Relaxed structures from a DFT study of GeH4 adsorbed on fluorinated α-Al2O3(0001), with 15.3 bridging F per nm²

They can include metastable forms and reference structures, such as a clean host or a free molecule. Learned potentials proposed many of the starting structures, and made any amorphous part.

The free adsorbate (GeH4), relaxed in r2SCAN+rVV10:
5
GeH4
Ge 0 0 0
H 1.479 0.297 -0.18
H -0.573 -0.527 -1.305
H -0.728 1.274 0.395
H -0.178 -1.044 1.09

A slab (Al42F42GeH4O42), relaxed in r2SCAN+rVV10 with the first 28 atoms held:
131
Lattice="12.5758 0 0 -6.2879 10.891 0 0 0 23" pbc="T T F"
F 10.91 0.639 5
F 1.387 1.123 5.001
F 3.873 1.349 5.001
F 6.419 2.195 5.001
F 9.472 2.679 5
F -0.618 2.905 5
F 1.928 3.751 5
F 4.981 4.235 5
F 7.466 4.461 5
F -2.563 5.307 5
F 0.489 5.791 5
F 2.975 6.017 5
F 5.521 6.863 5
F -4.002 7.347 5
F -1.516 7.573 5
F 1.03 8.419 5.001
F 4.082 8.903 5
F 6.568 9.129 5
F -3.462 9.975 5
F -0.409 10.459 5
F 2.077 10.684 5
Al 5.391 1.038 5.824
Al 0.899 2.593 5.824
Al 8.984 4.149 5.824
Al 4.492 5.705 5.824
Al 0.001 7.261 5.824
Al -4.49 8.817 5.824
Al 3.594 10.373 5.824
Al 2.696 0.519 6.153
Al 10.78 2.075 6.152
Al 6.289 3.631 6.153
Al 1.797 5.186 6.152
Al -2.694 6.742 6.152
Al 5.391 8.298 6.152
Al 0.899 9.854 6.153
O 4.28 0.076 7.066
O 6.778 0.556 7.066
O 9.605 0.924 7.066
O -0.212 1.632 7.066
O 2.287 2.112 7.066
O 5.114 2.48 7.066
O 7.873 3.188 7.066
O 10.371 3.668 7.065
O 0.622 4.036 7.065
O 3.382 4.744 7.066
O 5.88 5.224 7.066
O 8.706 5.592 7.066
O -1.11 6.3 7.066
O 1.389 6.78 7.066
O 4.215 7.147 7.066
O 6.975 7.856 7.066
O -3.103 8.335 7.066
O -0.276 8.703 7.066
O 2.483 9.412 7.066
O 4.982 9.891 7.066
O -4.767 10.259 7.066
Al 0.001 0 7.88
Al 8.085 1.556 7.881
Al 3.594 3.112 7.881
Al -0.897 4.668 7.88
Al 7.187 6.224 7.881
Al 2.696 7.779 7.881
Al -1.796 9.335 7.881
Al 5.391 1.038 8.426
Al 0.899 2.593 8.425
Al 8.983 4.15 8.425
Al 4.492 5.705 8.426
Al 0.001 7.261 8.425
Al -4.49 8.817 8.425
Al 3.594 10.372 8.425
O 8.362 0.113 9.242
O 11.189 0.482 9.241
O 1.113 0.961 9.24
O 3.87 1.669 9.242
O 6.697 2.038 9.242
O 9.197 2.518 9.241
O -0.621 3.225 9.24
O 2.206 3.594 9.242
O 4.706 4.073 9.242
O 7.463 4.78 9.241
O -2.286 5.15 9.241
O 0.214 5.629 9.241
O 2.972 6.336 9.242
O 5.799 6.706 9.242
O 8.299 7.185 9.241
O -1.519 7.892 9.242
O 1.308 8.262 9.242
O 3.807 8.74 9.242
O 6.565 9.447 9.241
O -3.183 9.818 9.241
O -0.684 10.296 9.242
Al 2.696 0.519 10.162
Al 10.779 2.076 10.158
Al 6.289 3.631 10.163
Al 1.798 5.186 10.162
Al -2.694 6.742 10.163
Al 5.39 8.298 10.163
Al 0.899 9.854 10.163
Al 8.086 1.556 10.477
Al 3.594 3.112 10.477
Al -0.898 4.668 10.476
Al 7.187 6.224 10.476
Al 2.696 7.779 10.476
Al -1.795 9.335 10.476
Al -6.286 10.889 10.475
F 7.057 0.401 11.311
F 9.602 1.243 11.309
F -0.481 1.473 11.303
F 2.565 1.956 11.31
F 5.109 2.798 11.31
F 7.6 3.025 11.31
F -1.926 3.512 11.309
F 0.617 4.354 11.309
F 3.108 4.58 11.311
F 6.158 5.069 11.31
F 8.702 5.91 11.31
F -1.383 6.136 11.31
F 1.667 6.625 11.31
F 4.21 7.466 11.311
F 6.701 7.692 11.31
F -2.825 8.181 11.31
F -0.281 9.022 11.31
F 2.21 9.248 11.31
F 5.259 9.737 11.31
F -4.771 10.576 11.308
F -2.281 10.804 11.31
H 0.885 2.712 13.778
H 0.207 0.33 13.954
H 11.068 2.12 14.093
Ge -0.078 1.742 14.444
H 0.108 1.795 15.953

A slab (Al42F42GeH4O42), relaxed in r2SCAN+rVV10 with the first 28 atoms held:
131
Lattice="12.5758 0 0 -6.2879 10.891 0 0 0 23" pbc="T T F"
F 10.91 0.639 5
F 1.387 1.123 5.001
F 3.873 1.349 5.001
F 6.419 2.195 5.001
F 9.472 2.679 5
F -0.618 2.905 5
F 1.928 3.751 5
F 4.981 4.235 5
F 7.466 4.461 5
F -2.563 5.307 5
F 0.489 5.791 5
F 2.975 6.017 5
F 5.521 6.863 5
F -4.002 7.347 5
F -1.516 7.573 5
F 1.03 8.419 5.001
F 4.082 8.903 5
F 6.568 9.129 5
F -3.462 9.975 5
F -0.409 10.459 5
F 2.077 10.684 5
Al 5.391 1.038 5.824
Al 0.899 2.593 5.824
Al 8.984 4.149 5.824
Al 4.492 5.705 5.824
Al 0.001 7.261 5.824
Al -4.49 8.817 5.824
Al 3.594 10.373 5.824
Al 2.696 0.519 6.153
Al 10.78 2.075 6.153
Al 6.289 3.631 6.153
Al 1.797 5.186 6.152
Al -2.694 6.742 6.152
Al 5.391 8.298 6.152
Al 0.899 9.854 6.153
O 4.28 0.076 7.066
O 6.778 0.556 7.066
O 9.605 0.924 7.066
O -0.212 1.632 7.066
O 2.287 2.112 7.066
O 5.114 2.48 7.066
O 7.873 3.188 7.066
O 10.371 3.668 7.066
O 0.622 4.036 7.066
O 3.382 4.744 7.066
O 5.88 5.224 7.066
O 8.707 5.592 7.066
O -1.11 6.3 7.066
O 1.389 6.78 7.066
O 4.215 7.148 7.066
O 6.975 7.856 7.066
O -3.103 8.336 7.066
O -0.276 8.703 7.066
O 2.483 9.412 7.066
O 4.982 9.891 7.066
O -4.768 10.259 7.066
Al 0.001 0 7.881
Al 8.085 1.556 7.881
Al 3.594 3.112 7.881
Al -0.897 4.668 7.881
Al 7.187 6.224 7.881
Al 2.696 7.78 7.881
Al -1.796 9.335 7.882
Al 5.391 1.037 8.426
Al 0.899 2.593 8.426
Al 8.984 4.149 8.426
Al 4.492 5.705 8.426
Al 0.001 7.261 8.426
Al -4.491 8.817 8.426
Al 3.594 10.373 8.426
O 8.362 0.113 9.242
O 11.189 0.482 9.242
O 1.113 0.961 9.242
O 3.87 1.668 9.242
O 6.698 2.038 9.242
O 9.197 2.517 9.242
O -0.621 3.225 9.242
O 2.206 3.594 9.242
O 4.706 4.072 9.241
O 7.463 4.78 9.242
O -2.286 5.15 9.242
O 0.214 5.629 9.242
O 2.972 6.337 9.241
O 5.799 6.706 9.242
O 8.299 7.185 9.243
O -1.52 7.892 9.242
O 1.307 8.261 9.243
O 3.807 8.741 9.242
O 6.565 9.448 9.242
O -3.184 9.818 9.242
O -0.684 10.296 9.243
Al 2.696 0.519 10.164
Al 10.78 2.075 10.164
Al 6.289 3.631 10.163
Al 1.796 5.187 10.16
Al -2.694 6.742 10.164
Al 5.391 8.298 10.163
Al 0.899 9.854 10.164
Al 0.001 0 10.477
Al 8.086 1.556 10.477
Al 3.595 3.11 10.476
Al -0.897 4.668 10.477
Al 7.186 6.223 10.477
Al 2.696 7.779 10.477
Al -1.796 9.335 10.477
F 7.057 0.401 11.311
F 9.6 1.243 11.311
F -0.485 1.469 11.311
F 2.565 1.958 11.312
F 5.11 2.796 11.308
F 7.6 3.025 11.311
F -1.925 3.513 11.312
F 0.619 4.354 11.309
F 3.112 4.584 11.304
F 6.157 5.068 11.312
F 8.701 5.91 11.312
F -1.383 6.136 11.311
F 1.669 6.623 11.312
F 4.211 7.466 11.309
F 6.701 7.692 11.312
F -2.824 8.18 11.312
F -0.281 9.022 11.312
F 2.21 9.247 11.312
F 5.26 9.736 11.311
F -4.773 10.578 11.312
F -2.282 10.804 11.312
H 4.027 6.091 13.827
H 4.058 3.612 13.955
H 1.9 4.834 14.086
Ge 3.373 4.874 14.461
H 3.512 4.947 15.974

A slab (Al42F42GeH4O42), relaxed in r2SCAN+rVV10 with the first 28 atoms held:
131
Lattice="12.5758 0 0 -6.2879 10.891 0 0 0 23" pbc="T T F"
F 10.91 0.639 5
F 1.387 1.123 5.001
F 3.873 1.349 5.001
F 6.419 2.195 5.001
F 9.472 2.679 5
F -0.618 2.905 5
F 1.928 3.751 5
F 4.981 4.235 5
F 7.466 4.461 5
F -2.563 5.307 5
F 0.489 5.791 5
F 2.975 6.017 5
F 5.521 6.863 5
F -4.002 7.347 5
F -1.516 7.573 5
F 1.03 8.419 5.001
F 4.082 8.903 5
F 6.568 9.129 5
F -3.462 9.975 5
F -0.409 10.459 5
F 2.077 10.684 5
Al 5.391 1.038 5.824
Al 0.899 2.593 5.824
Al 8.984 4.149 5.824
Al 4.492 5.705 5.824
Al 0.001 7.261 5.824
Al -4.49 8.817 5.824
Al 3.594 10.373 5.824
Al 2.696 0.519 6.153
Al 10.78 2.075 6.152
Al 6.289 3.631 6.153
Al 1.797 5.186 6.152
Al -2.694 6.742 6.152
Al 5.391 8.298 6.152
Al 0.899 9.854 6.153
O 4.28 0.076 7.066
O 6.778 0.556 7.066
O 9.605 0.924 7.066
O -0.212 1.632 7.066
O 2.287 2.112 7.066
O 5.113 2.48 7.066
O 7.873 3.188 7.066
O 10.371 3.668 7.066
O 0.622 4.036 7.066
O 3.382 4.744 7.066
O 5.88 5.224 7.066
O 8.706 5.592 7.065
O -1.11 6.3 7.065
O 1.389 6.779 7.066
O 4.215 7.147 7.066
O 6.975 7.856 7.066
O -3.103 8.336 7.065
O -0.276 8.704 7.066
O 2.483 9.412 7.066
O 4.982 9.891 7.066
O -4.768 10.259 7.066
Al 0.001 0 7.881
Al 8.085 1.556 7.881
Al 3.594 3.112 7.881
Al -0.897 4.668 7.88
Al 7.187 6.224 7.881
Al 2.696 7.779 7.881
Al -1.796 9.335 7.881
Al 5.391 1.037 8.426
Al 0.899 2.593 8.426
Al 8.983 4.149 8.426
Al 4.493 5.705 8.426
Al 0.001 7.261 8.426
Al -4.491 8.818 8.425
Al 3.594 10.372 8.426
O 8.362 0.112 9.243
O 11.188 0.482 9.242
O 1.112 0.961 9.242
O 3.87 1.669 9.242
O 6.697 2.038 9.242
O 9.197 2.517 9.242
O -0.621 3.224 9.242
O 2.206 3.594 9.242
O 4.706 4.073 9.242
O 7.464 4.78 9.242
O -2.286 5.15 9.241
O 0.214 5.628 9.241
O 2.973 6.336 9.242
O 5.799 6.706 9.242
O 8.298 7.185 9.241
O -1.519 7.893 9.241
O 1.307 8.262 9.242
O 3.808 8.741 9.242
O 6.565 9.448 9.242
O -3.184 9.818 9.242
O -0.684 10.296 9.243
Al 2.695 0.519 10.163
Al 10.78 2.074 10.163
Al 6.289 3.631 10.164
Al 1.798 5.187 10.163
Al -2.695 6.744 10.159
Al 5.391 8.298 10.163
Al 0.899 9.853 10.164
Al 0.001 0 10.477
Al 8.085 1.556 10.477
Al 3.594 3.112 10.477
Al -0.897 4.667 10.476
Al 7.188 6.223 10.477
Al 2.696 7.78 10.476
Al -1.796 9.336 10.477
F 7.056 0.4 11.312
F 9.6 1.243 11.311
F -0.486 1.469 11.311
F 2.565 1.957 11.311
F 5.108 2.799 11.311
F 7.599 3.024 11.311
F -1.928 3.514 11.309
F 0.617 4.356 11.312
F 3.108 4.58 11.311
F 6.159 5.069 11.312
F 8.704 5.911 11.31
F -1.381 6.141 11.303
F 1.668 6.625 11.309
F 4.211 7.466 11.311
F 6.702 7.692 11.311
F -2.826 8.181 11.308
F -0.282 9.021 11.312
F 2.209 9.247 11.312
F 5.26 9.736 11.311
F -4.773 10.578 11.311
F -2.282 10.804 11.311
H 0.361 6.534 13.818
H -1.421 4.813 13.976
H -2.007 7.22 14.121
Ge -0.962 6.175 14.476
H -0.784 6.12 15.986
